Relaxed crystal structures

BaFeO3 (C2/m), relaxed in r2SCAN:
{"group": "C2/m", "cell": {"a": 9.793, "b": 5.706, "c": 9.853, "beta": 109.82}, "sites": [["Ba", "4i", 0.125, 0, 0.3819], ["Ba", "4i", 0.2858, 0, 0.8606], ["Fe", "2a", 0, 0, 0], ["Fe", "2d", 0, 0.5, 0.5], ["Fe", "4i", 0.4095, 0, 0.2214], ["O", "4i", 0.2188, 0, 0.1219], ["O", "4i", 0.4029, 0, 0.6346], ["O", "8j", 0.0406, 0.2472, 0.8762], ["O", "8j", 0.1181, 0.2798, 0.6184]]}

CsFeO3 (Pbcm), relaxed in r2SCAN:
{"group": "Pbcm", "cell": {"a": 5.31, "b": 12.505, "c": 5.716}, "sites": [["Cs", "4d", 0.9048, 0.4, 0.25], ["Fe", "4d", 0.4394, 0.1712, 0.25], ["O", "4d", 0.137, 0.1505, 0.25], ["O", "4d", 0.5959, 0.0591, 0.25], ["O", "4c", 0.5186, 0.25, 0]]}

BiFeO3 (P4mm), relaxed in r2SCAN:
{"group": "P4mm", "cell": {"a": 3.714, "c": 4.781}, "sites": [["Bi", "1a", 0, 0, 0], ["Fe", "1b", 0.5, 0.5, 0.5704], ["O", "1b", 0.5, 0.5, 0.189], ["O", "2c", 0.5, 0, 0.7164]]}

PbFeO3 (Pm-3m), relaxed in r2SCAN:
{"group": "Pm-3m", "cell": {"a": 3.865}, "sites": [["Pb", "1a", 0, 0, 0], ["Fe", "1b", 0.5, 0.5, 0.5], ["O", "3c", 0, 0.5, 0.5]]}

FeCrO3 (R-3), relaxed in r2SCAN:
{"group": "R-3", "cell": {"a": 5.008, "c": 13.594}, "sites": [["Fe", "6c", 0, 0, 0.3608], ["Cr", "6c", 0, 0, 0.1549], ["O", "18f", 0.3104, 0.0077, 0.2475]]}

FeCrO3 (C2/m), relaxed in r2SCAN:
{"group": "C2/m", "cell": {"a": 12.37, "b": 3.005, "c": 5.924, "beta": 104.21}, "sites": [["Fe", "4i", 0.0914, 0, 0.8003], ["Cr", "4i", 0.3387, 0, 0.6743], ["O", "4i", 0.1639, 0, 0.1157], ["O", "4i", 0.4975, 0, 0.255], ["O", "4i", 0.8263, 0, 0.4377]]}

FeGaO3 (Cm), relaxed in r2SCAN:
{"group": "Cm", "cell": {"a": 12.45, "b": 3.047, "c": 5.853, "beta": 103.85}, "sites": [["Fe", "2a", 0.0905, 0, 0.7946], ["Fe", "2a", 0.6599, 0, 0.3161], ["Ga", "2a", 0.9109, 0, 0.2113], ["Ga", "2a", 0.3417, 0, 0.6905], ["O", "2a", 0.1644, 0, 0.1115], ["O", "2a", 0.8396, 0, 0.8973], ["O", "2a", 0.4968, 0, 0.2613], ["O", "2a", 0.5037, 0, 0.7482], ["O", "2a", 0.8303, 0, 0.4429], ["O", "2a", 0.1779, 0, 0.5721]]}

MnFeO3 (C2/m), relaxed in r2SCAN:
{"group": "C2/m", "cell": {"a": 13.328, "b": 2.932, "c": 5.812, "beta": 102.58}, "sites": [["Fe", "4i", 0.0892, 0, 0.7927], ["Mn", "4i", 0.3425, 0, 0.6769], ["O", "4i", 0.1613, 0, 0.1125], ["O", "4i", 0.4931, 0, 0.2513], ["O", "4i", 0.8319, 0, 0.448]]}

BiFeO3 (Cc), relaxed in r2SCAN:
{"group": "Cc", "cell": {"a": 10.643, "b": 5.327, "c": 5.331, "beta": 63.24}, "sites": [["Bi", "4a", 0.4829, 0.7705, 0.1205], ["Fe", "4a", 0.2698, 0.2635, 0.2823], ["O", "4a", 0.0762, 0.2965, 0.442], ["O", "4a", 0.3319, 1, 0.4668], ["O", "4a", 0.3398, 0.5071, 0.4595]]}

BiFeO3 (Cc), relaxed in r2SCAN+U:
{"group": "Cc", "cell": {"a": 10.65, "b": 5.342, "c": 5.35, "beta": 63.16}, "sites": [["Bi", "4a", 0.4829, 0.7689, 0.1205], ["Fe", "4a", 0.2697, 0.2622, 0.2797], ["O", "4a", 0.0754, 0.2942, 0.4394], ["O", "4a", 0.3317, -0.0013, 0.4638], ["O", "4a", 0.3406, 0.5063, 0.4568]]}

BiFeO3 (Cm), relaxed in r2SCAN:
{"group": "Cm", "cell": {"a": 9.533, "b": 7.413, "c": 3.829, "beta": 86.95}, "sites": [["Bi", "2a", 0.4948, 0, 0.9617], ["Bi", "2a", 1.0037, 0, 0.8994], ["Fe", "4b", 0.2859, 0.2471, 0.4987], ["O", "2a", 0.3702, 0, 0.4972], ["O", "2a", 0.8395, 0, 0.5213], ["O", "4b", 0.0934, 0.2234, 0.5442], ["O", "4b", 0.349, 0.2365, -0.0016]]}

FeVO3 (C2/m), relaxed in r2SCAN:
{"group": "C2/m", "cell": {"a": 11.186, "b": 2.934, "c": 6.426, "beta": 104.88}, "sites": [["Fe", "4i", 0.1385, 0, 0.8244], ["V", "4i", 0.353, 0, 0.6779], ["O", "4i", 0.1993, 0, 0.1461], ["O", "4i", 0.4861, 0, 0.2171], ["O", "4i", 0.8415, 0, 0.4742]]}
